Relaxed crystal structures

VSb3S6 (Cmcm), relaxed in r2SCAN+rVV10:
{"group": "Cmcm", "cell": {"a": 12.547, "b": 6.592, "c": 12.533}, "sites": [["V", "4a", 0, 0, 0], ["Sb", "4c", 0, 0.3072, 0.25], ["Sb", "8g", 0.1465, 0.8404, 0.25], ["S", "8f", 0, 0.2939, 0.6177], ["S", "16h", 0.1352, 0.1404, 0.1154]]}

VSb3S6 (P21/m), relaxed in r2SCAN+rVV10:
{"group": "P2_1/m", "cell": {"a": 10.528, "b": 3.733, "c": 12.259, "beta": 101.63}, "sites": [["Sb", "2e", 0.3392, 0.25, 0.0464], ["Sb", "2e", 0.0577, 0.75, 0.1526], ["S", "2e", 0.4924, 0.75, 0.1388], ["S", "2e", 0.2332, 0.25, 0.2163], ["S", "2e", 0.1273, 0.75, 0.9688], ["V", "2e", 0.8818, 0.75, 0.457], ["S", "2e", 0.9181, 0.25, 0.589], ["S", "2e", 0.8026, 0.25, 0.318], ["S", "2e", 0.6497, 0.75, 0.4914], ["Sb", "2e", 0.5815, 0.25, 0.3524]]}

VSb3S6 (P21/m), relaxed in r2SCAN+rVV10:
{"group": "P2_1/m", "cell": {"a": 11.643, "b": 3.723, "c": 11.849, "beta": 111.04}, "sites": [["V", "2e", 0.9939, 0.25, 0.8969], ["S", "2e", 0.8653, 0.75, 0.9082], ["S", "2e", 0.1226, 0.75, 0.8515], ["S", "2e", 0.8848, 0.25, 0.6701], ["Sb", "2e", 1.0171, 0.75, 0.631], ["S", "2e", 0.2166, 0.25, 0.6459], ["Sb", "2e", 0.3267, 0.25, 0.863], ["S", "2e", 0.4735, 0.75, 0.8416], ["Sb", "2e", 0.4155, 0.75, 0.6026], ["S", "2e", 0.5718, 0.25, 0.6445]]}

VSb3S6 (P21/m), relaxed in r2SCAN+rVV10:
{"group": "P2_1/m", "cell": {"a": 8.17, "b": 3.721, "c": 15.407, "beta": 83.37}, "sites": [["V", "2e", 0.1197, 0.25, 0.0391], ["S", "2e", 0.953, 0.75, 0.1003], ["S", "2e", 0.3241, 0.75, 0.9949], ["S", "2e", 0.2617, 0.25, 0.1793], ["Sb", "2e", 0.4661, 0.75, 0.1288], ["Sb", "2e", 0.6004, 0.25, 0.4086], ["S", "2e", 0.4739, 0.75, 0.3306], ["S", "2e", 0.8213, 0.75, 0.5104], ["S", "2e", 0.8615, 0.25, 0.3096], ["Sb", "2e", 1.0366, 0.75, 0.3835]]}

VSb3S6 (P21/m), relaxed in r2SCAN+rVV10:
{"group": "P2_1/m", "cell": {"a": 19.17, "b": 3.741, "c": 15.897, "beta": 124.99}, "sites": [["V", "2e", 0.079, 0.25, 0.0462], ["S", "2e", 0.0458, 0.75, 0.1147], ["S", "2e", 0.1369, 0.75, 0.993], ["S", "2e", 0.2253, 0.25, 0.2132], ["Sb", "2e", 0.2815, 0.75, 0.1551], ["S", "2e", 0.3092, 0.25, 0.0368], ["Sb", "2e", 0.1739, 0.25, 0.8648], ["S", "2e", 0.235, 0.75, 0.8118], ["Sb", "2e", 0.392, 0.75, 0.9747], ["S", "2e", 0.414, 0.25, 0.8838], ["V", "2e", 0.0375, 0.25, 0.4577], ["S", "2e", 0.938, 0.75, 0.3833], ["S", "2e", 0.1453, 0.75, 0.5092], ["S", "2e", 0.0255, 0.25, 0.2931], ["Sb", "2e", 0.1347, 0.75, 0.3437], ["S", "2e", 0.2771, 0.25, 0.4665], ["Sb", "2e", 0.2993, 0.25, 0.6333], ["S", "2e", 0.4134, 0.75, 0.6928], ["Sb", "2e", 0.4205, 0.75, 0.533], ["S", "2e", 0.5293, 0.25, 0.622]]}

VSb3S6 (P21/m), relaxed in r2SCAN+rVV10:
{"group": "P2_1/m", "cell": {"a": 19.313, "b": 3.73, "c": 17.126, "beta": 128.96}, "sites": [["V", "2e", 0.0823, 0.25, 0.0614], ["S", "2e", 0.0359, 0.75, 0.1097], ["S", "2e", 0.1524, 0.75, 1.0324], ["S", "2e", 0.2324, 0.25, 0.2341], ["Sb", "2e", 0.3031, 0.75, 0.1984], ["S", "2e", 0.3404, 0.25, 0.0985], ["Sb", "2e", 0.1923, 0.25, 0.9328], ["S", "2e", 0.2342, 0.75, 0.8637], ["Sb", "2e", 0.4032, 0.75, 1.0001], ["S", "2e", 0.3991, 0.25, 0.8976], ["V", "2e", 0.0214, 0.75, 0.4478], ["S", "2e", 0.9199, 0.25, 0.3875], ["S", "2e", 0.1339, 0.25, 0.4908], ["S", "2e", -0.0043, 0.75, 0.2875], ["Sb", "2e", 0.1064, 0.25, 0.328], ["S", "2e", 0.2555, 0.75, 0.4443], ["Sb", "2e", 0.2872, 0.75, 0.6059], ["S", "2e", 0.4069, 0.25, 0.668], ["Sb", "2e", 0.4108, 0.25, 0.5186], ["S", "2e", 0.5241, 0.75, 0.6105]]}

VSb3S6 (Pmn21), relaxed in r2SCAN+rVV10:
{"group": "Pmn2_1", "cell": {"a": 3.767, "b": 9.324, "c": 13.074}, "sites": [["V", "2a", 0, 0.9108, 0.046], ["S", "2a", 0.5, 0.7791, 0.1166], ["S", "2a", 0.5, 0.0759, 0.9839], ["S", "2a", 0, 0.0532, 0.2045], ["Sb", "2a", 0.5, 0.2192, 0.1446], ["S", "2a", 0, 0.3931, 0.0179], ["Sb", "2a", 0, 0.274, 0.8424], ["S", "2a", 0.5, 0.4415, 0.7835], ["Sb", "2a", 0.5, 0.6036, 0.9622], ["S", "2a", 0, 0.7667, 0.8924]]}

VSb3S6 (C2/m), relaxed in r2SCAN+rVV10:
{"group": "C2/m", "cell": {"a": 37.577, "b": 3.733, "c": 15.963, "beta": 124.65}, "sites": [["V", "4i", 0.2899, 0, 0.0483], ["S", "4i", 0.2718, 0.5, 0.1142], ["S", "4i", 0.3215, 0.5, 0.9999], ["S", "4i", 0.3626, 0, 0.2122], ["Sb", "4i", 0.395, 0.5, 0.1634], ["S", "4i", 0.4078, 0, 0.0408], ["Sb", "4i", 0.3371, 0, 0.8757], ["S", "4i", 0.3662, 0.5, 0.8149], ["Sb", "4i", 0.4449, 0.5, 0.9634], ["S", "4i", 0.4551, 0, 0.8709], ["V", "4i", 0.2684, 0, 0.4565], ["S", "4i", 0.218, 0.5, 0.3839], ["S", "4i", 0.3233, 0.5, 0.5071], ["S", "4i", 0.2639, 0, 0.2944], ["Sb", "4i", 0.3198, 0.5, 0.3451], ["S", "4i", 0.3925, 0, 0.4702], ["Sb", "4i", 0.3989, 0, 0.6317], ["S", "4i", 0.4578, 0.5, 0.6961], ["Sb", "4i", 0.4673, 0.5, 0.5513], ["S", "4i", 0.522, 0, 0.644]]}

VSb3S6 (P21/m), relaxed in r2SCAN+rVV10:
{"group": "P2_1/m", "cell": {"a": 31.405, "b": 3.734, "c": 16.1, "beta": 102.74}, "sites": [["V", "2e", 0.0755, 0.75, 0.9013], ["S", "2e", 0.0919, 0.25, 0.8161], ["S", "2e", 0.0435, 0.25, 0.9766], ["S", "2e", 1.0026, 0.75, 0.8007], ["Sb", "2e", 0.9706, 0.25, 0.8749], ["V", "2e", 0.1558, 0.25, 0.9178], ["S", "2e", 0.1395, 0.75, 1.0024], ["S", "2e", 0.1859, 0.75, 0.8382], ["S", "2e", 0.2319, 0.25, 0.0133], ["Sb", "2e", 0.2607, 0.75, 0.9307], ["S", "2e", 0.273, 0.25, 0.7959], ["Sb", "2e", 0.202, 0.25, 0.6961], ["S", "2e", 0.2322, 0.75, 0.6118], ["Sb", "2e", 0.3117, 0.75, 0.6913], ["S", "2e", 0.3216, 0.25, 0.5904], ["V", "2e", 0.0932, 0.75, 0.4674], ["S", "2e", 0.1444, 0.25, 0.4974], ["S", "2e", 0.0379, 0.25, 0.4628], ["S", "2e", 0.0954, 0.75, 0.6253], ["Sb", "2e", 0.0397, 0.25, 0.6186], ["V", "2e", 0.1327, 0.25, 0.3511], ["S", "2e", 0.082, 0.75, 0.3225], ["S", "2e", 0.1875, 0.75, 0.3521], ["S", "2e", 0.1274, 0.25, 0.1936], ["Sb", "2e", 0.1837, 0.75, 0.1944], ["S", "2e", 0.2558, 0.25, 0.2519], ["Sb", "2e", 0.2656, 0.25, 0.4084], ["S", "2e", 0.3241, 0.75, 0.4178], ["Sb", "2e", 0.3289, 0.75, 0.2584], ["S", "2e", 0.385, 0.25, 0.295], ["S", "2e", 0.3489, 0.75, 0.0844], ["Sb", "2e", 0.4047, 0.25, 0.1014], ["S", "2e", 0.3945, 0.25, 0.9422], ["Sb", "2e", 0.452, 0.75, 0.9206], ["S", "2e", 0.4799, 0.75, 0.0767], ["S", "2e", 0.4191, 0.25, 0.7502], ["Sb", "2e", 0.4254, 0.75, 0.6477], ["S", "2e", 0.5058, 0.75, 0.7019], ["Sb", "2e", 0.5314, 0.25, 0.604], ["S", "2e", 0.4553, 0.25, 0.5177]]}

VSbS3 (Pnma), relaxed in r2SCAN+rVV10:
{"group": "Pnma", "cell": {"a": 8.422, "b": 3.649, "c": 13.389}, "sites": [["V", "4c", 0.1339, 0.25, 0.0394], ["S", "4c", 0.9866, 0.75, 0.1138], ["S", "4c", 0.325, 0.75, 0.9904], ["S", "4c", 0.285, 0.25, 0.2016], ["Sb", "4c", 0.4764, 0.75, 0.1518]]}

VSb3S6 (P21/m), relaxed in r2SCAN+rVV10:
{"group": "P2_1/m", "cell": {"a": 8.145, "b": 3.697, "c": 16.126, "beta": 97.95}, "sites": [["V", "2e", 0.1381, 0.25, 0.0376], ["S", "2e", -0.0001, 0.75, 0.0966], ["S", "2e", 0.3228, 0.75, 0.9953], ["S", "2e", 0.3474, 0.25, 0.1712], ["Sb", "2e", 0.5292, 0.75, 0.1234], ["S", "2e", 0.0141, 0.25, 0.3135], ["S", "2e", 0.6333, 0.75, 0.3217], ["Sb", "2e", 0.4552, 0.25, 0.3916], ["Sb", "2e", 0.9198, 0.75, 0.3986], ["S", "2e", 0.6819, 0.25, 0.5119]]}

VSb3S6 (P21/m), relaxed in r2SCAN+rVV10:
{"group": "P2_1/m", "cell": {"a": 32.288, "b": 3.742, "c": 15.778, "beta": 101.58}, "sites": [["V", "2e", 0.0712, 0.75, 0.8968], ["S", "2e", 0.0872, 0.25, 0.8099], ["S", "2e", 0.0406, 0.25, 0.9739], ["S", "2e", 0.0005, 0.75, 0.7972], ["Sb", "2e", 0.9695, 0.25, 0.8743], ["V", "2e", 0.1489, 0.25, 0.9116], ["S", "2e", 0.1327, 0.75, 0.9978], ["S", "2e", 0.1783, 0.75, 0.8309], ["S", "2e", 0.2212, 0.25, 0.0091], ["Sb", "2e", 0.2498, 0.75, 0.9243], ["S", "2e", 0.2636, 0.25, 0.7921], ["Sb", "2e", 0.1965, 0.25, 0.6851], ["S", "2e", 0.2274, 0.75, 0.6027], ["Sb", "2e", 0.3051, 0.75, 0.6899], ["S", "2e", 0.3153, 0.25, 0.5874], ["V", "2e", 0.0914, 0.75, 0.4638], ["S", "2e", 0.1409, 0.25, 0.4946], ["S", "2e", 0.0375, 0.25, 0.4591], ["S", "2e", 0.0925, 0.75, 0.6233], ["Sb", "2e", 0.0387, 0.25, 0.6183], ["V", "2e", 0.1324, 0.25, 0.3464], ["S", "2e", 0.0835, 0.75, 0.3169], ["S", "2e", 0.1862, 0.75, 0.3464], ["S", "2e", 0.1278, 0.25, 0.1872], ["Sb", "2e", 0.182, 0.75, 0.1848], ["S", "2e", 0.2528, 0.25, 0.2383], ["Sb", "2e", 0.262, 0.25, 0.3952], ["S", "2e", 0.3194, 0.75, 0.4044], ["Sb", "2e", 0.3262, 0.75, 0.2429], ["S", "2e", 0.38, 0.25, 0.2785], ["S", "2e", 0.3464, 0.75, 0.0576], ["Sb", "2e", 0.4003, 0.25, 0.081], ["S", "2e", 0.3992, 0.25, 0.9194], ["Sb", "2e", 0.4572, 0.75, 0.9115], ["S", "2e", 0.4747, 0.75, 0.0707], ["S", "2e", 0.4003, 0.75, 0.7203], ["Sb", "2e", 0.4117, 0.25, 0.62], ["S", "2e", 0.4891, 0.25, 0.6995], ["Sb", "2e", 0.5204, 0.75, 0.6102], ["S", "2e", 0.4532, 0.75, 0.5034]]}

VSb3S6 (C2/m), relaxed in r2SCAN+rVV10:
{"group": "C2/m", "cell": {"a": 20.347, "b": 3.708, "c": 15.443, "beta": 128.14}, "sites": [["V", "4i", 0.2094, 0, 0.396], ["Sb", "4i", 0.1077, 0, 0.5601], ["Sb", "4i", 0.216, 0, 0.0815], ["Sb", "4i", 0.4823, 0, 0.187], ["S", "4i", 0.0736, 0, 0.1997], ["S", "4i", 0.1683, 0, 0.8903], ["S", "4i", 0.261, 0, 0.6846], ["S", "4i", 0.3447, 0, 0.5597], ["S", "4i", 0.4013, 0, 0.9846], ["S", "4i", 0.4054, 0, 0.3432]]}
